Relaxed structures from a DFT study of Ta (Im-3m); in compression along [110]

They can include metastable forms, forms that only their symmetry keeps from distorting, and reference structures, such as a clean host or a free molecule. Many lattices were held, and may come from another functional.

The crystal (Ta), relaxed in r2SCAN with its compressive strain held at 0.8% and its other strains free:
{"group": "Fmmm", "cell": {"a": 3.316, "b": 4.634, "c": 4.68}, "sites": [["Ta", "4a", 0, 0, 0]]}

The crystal (Ta), relaxed in r2SCAN with its compressive strain held at 2% and its other strains free:
{"group": "Fmmm", "cell": {"a": 3.336, "b": 4.578, "c": 4.692}, "sites": [["Ta", "4a", 0, 0, 0]]}

The crystal (Ta), relaxed in r2SCAN with its compressive strain held at 4% and its other strains free:
{"group": "Fmmm", "cell": {"a": 3.371, "b": 4.484, "c": 4.72}, "sites": [["Ta", "4a", 0, 0, 0]]}

The crystal (Ta), relaxed in r2SCAN with its compressive strain held at 6% and its other strains free:
{"group": "Fmmm", "cell": {"a": 3.407, "b": 4.391, "c": 4.757}, "sites": [["Ta", "4a", 0, 0, 0]]}

The crystal (Ta), relaxed in r2SCAN with its compressive strain held at 8% and its other strains free:
{"group": "Fmmm", "cell": {"a": 3.452, "b": 4.297, "c": 4.794}, "sites": [["Ta", "4a", 0, 0, 0]]}

The crystal (Ta), relaxed in r2SCAN with its compressive strain held at 10% and its other strains free:
{"group": "Fmmm", "cell": {"a": 3.516, "b": 4.204, "c": 4.813}, "sites": [["Ta", "4a", 0, 0, 0]]}

The crystal (Ta), relaxed in r2SCAN with its compressive strain held at 12% and its other strains free:
{"group": "Fmmm", "cell": {"a": 3.6, "b": 4.11, "c": 4.82}, "sites": [["Ta", "4a", 0, 0, 0]]}

The crystal (Ta), relaxed in r2SCAN with its compressive strain held at 14% and its other strains free:
{"group": "Fmmm", "cell": {"a": 3.719, "b": 4.017, "c": 4.817}, "sites": [["Ta", "4a", 0, 0, 0]]}

The crystal (Ta), relaxed in r2SCAN with its compressive strain held at 13% and its other strains free:
{"group": "Fmmm", "cell": {"a": 3.655, "b": 4.064, "c": 4.821}, "sites": [["Ta", "4a", 0, 0, 0]]}

The crystal (Ta), relaxed in r2SCAN with its compressive strain held at 12.5% and its other strains free:
{"group": "Fmmm", "cell": {"a": 3.628, "b": 4.087, "c": 4.819}, "sites": [["Ta", "4a", 0, 0, 0]]}

The crystal (Ta), relaxed in r2SCAN with its compressive strain held at 11.15% and its other strains free:
{"group": "Fmmm", "cell": {"a": 3.561, "b": 4.15, "c": 4.82}, "sites": [["Ta", "4a", 0, 0, 0]]}

The crystal (Ta), relaxed in PBEsol with its compressive strain held at 0.8% and its other strains free:
{"group": "Fmmm", "cell": {"a": 3.292, "b": 4.602, "c": 4.648}, "sites": [["Ta", "4a", 0, 0, 0]]}

The crystal (Ta), relaxed in PBEsol with its compressive strain held at 2% and its other strains free:
{"group": "Fmmm", "cell": {"a": 3.311, "b": 4.546, "c": 4.663}, "sites": [["Ta", "4a", 0, 0, 0]]}

The crystal (Ta), relaxed in PBEsol with its compressive strain held at 4% and its other strains free:
{"group": "Fmmm", "cell": {"a": 3.343, "b": 4.453, "c": 4.694}, "sites": [["Ta", "4a", 0, 0, 0]]}

The crystal (Ta), relaxed in PBEsol with its compressive strain held at 6% and its other strains free:
{"group": "Fmmm", "cell": {"a": 3.375, "b": 4.361, "c": 4.736}, "sites": [["Ta", "4a", 0, 0, 0]]}

The crystal (Ta), relaxed in PBEsol with its compressive strain held at 8% and its other strains free:
{"group": "Fmmm", "cell": {"a": 3.422, "b": 4.268, "c": 4.764}, "sites": [["Ta", "4a", 0, 0, 0]]}

The crystal (Ta), relaxed in PBEsol with its compressive strain held at 10% and its other strains free:
{"group": "Fmmm", "cell": {"a": 3.483, "b": 4.175, "c": 4.784}, "sites": [["Ta", "4a", 0, 0, 0]]}

The crystal (Ta), relaxed in PBEsol with its compressive strain held at 12% and its other strains free:
{"group": "Fmmm", "cell": {"a": 3.568, "b": 4.082, "c": 4.791}, "sites": [["Ta", "4a", 0, 0, 0]]}

The crystal (Ta), relaxed in PBEsol with its compressive strain held at 14% and its other strains free:
{"group": "Fmmm", "cell": {"a": 3.682, "b": 3.989, "c": 4.791}, "sites": [["Ta", "4a", 0, 0, 0]]}

The crystal (Ta), relaxed in PBEsol with its compressive strain held at 13% and its other strains free:
{"group": "Fmmm", "cell": {"a": 3.62, "b": 4.036, "c": 4.793}, "sites": [["Ta", "4a", 0, 0, 0]]}

The crystal (Ta), relaxed in PBEsol with its compressive strain held at 12.5% and its other strains free:
{"group": "Fmmm", "cell": {"a": 3.594, "b": 4.059, "c": 4.791}, "sites": [["Ta", "4a", 0, 0, 0]]}

The crystal (Ta), relaxed in PBEsol with its compressive strain held at 11.2% and its other strains free:
{"group": "Fmmm", "cell": {"a": 3.533, "b": 4.119, "c": 4.788}, "sites": [["Ta", "4a", 0, 0, 0]]}

The crystal (Ta), relaxed in RPBE with its compressive strain held at 0.8% and its other strains free:
{"group": "Fmmm", "cell": {"a": 3.351, "b": 4.682, "c": 4.727}, "sites": [["Ta", "4a", 0, 0, 0]]}

The crystal (Ta), relaxed in RPBE with its compressive strain held at 2% and its other strains free:
{"group": "Fmmm", "cell": {"a": 3.372, "b": 4.625, "c": 4.739}, "sites": [["Ta", "4a", 0, 0, 0]]}

The crystal (Ta), relaxed in RPBE with its compressive strain held at 4% and its other strains free:
{"group": "Fmmm", "cell": {"a": 3.409, "b": 4.531, "c": 4.764}, "sites": [["Ta", "4a", 0, 0, 0]]}

The crystal (Ta), relaxed in RPBE with its compressive strain held at 6% and its other strains free:
{"group": "Fmmm", "cell": {"a": 3.448, "b": 4.437, "c": 4.797}, "sites": [["Ta", "4a", 0, 0, 0]]}

The crystal (Ta), relaxed in RPBE with its compressive strain held at 8% and its other strains free:
{"group": "Fmmm", "cell": {"a": 3.498, "b": 4.342, "c": 4.828}, "sites": [["Ta", "4a", 0, 0, 0]]}

The crystal (Ta), relaxed in RPBE with its compressive strain held at 10% and its other strains free:
{"group": "Fmmm", "cell": {"a": 3.563, "b": 4.248, "c": 4.846}, "sites": [["Ta", "4a", 0, 0, 0]]}

The crystal (Ta), relaxed in RPBE with its compressive strain held at 12% and its other strains free:
{"group": "Fmmm", "cell": {"a": 3.653, "b": 4.153, "c": 4.85}, "sites": [["Ta", "4a", 0, 0, 0]]}

The crystal (Ta), relaxed in RPBE with its compressive strain held at 14% and its other strains free:
{"group": "Fmmm", "cell": {"a": 3.781, "b": 4.059, "c": 4.844}, "sites": [["Ta", "4a", 0, 0, 0]]}

The crystal (Ta), relaxed in RPBE with its compressive strain held at 10.92% and its other strains free:
{"group": "Fmmm", "cell": {"a": 3.602, "b": 4.204, "c": 4.85}, "sites": [["Ta", "4a", 0, 0, 0]]}
